Relaxed crystal structures

CsBiGeS4 (P21/c), relaxed in r2SCAN+rVV10:
{"group": "P2_1/c", "cell": {"a": 6.543, "b": 6.847, "c": 18.995, "beta": 111.41}, "sites": [["Cs", "4e", 0.2103, 0.2523, 0.4667], ["Bi", "4e", 0.3166, 0.7054, 0.2766], ["Ge", "4e", 0.1228, 0.2267, 0.6621], ["S", "4e", 0.1471, 0.1689, 0.7806], ["S", "4e", 0.2267, 0.7547, 0.4096], ["S", "4e", 0.3127, 0.5157, 0.1402], ["S", "4e", 0.3007, 0.008, 0.1496]]}
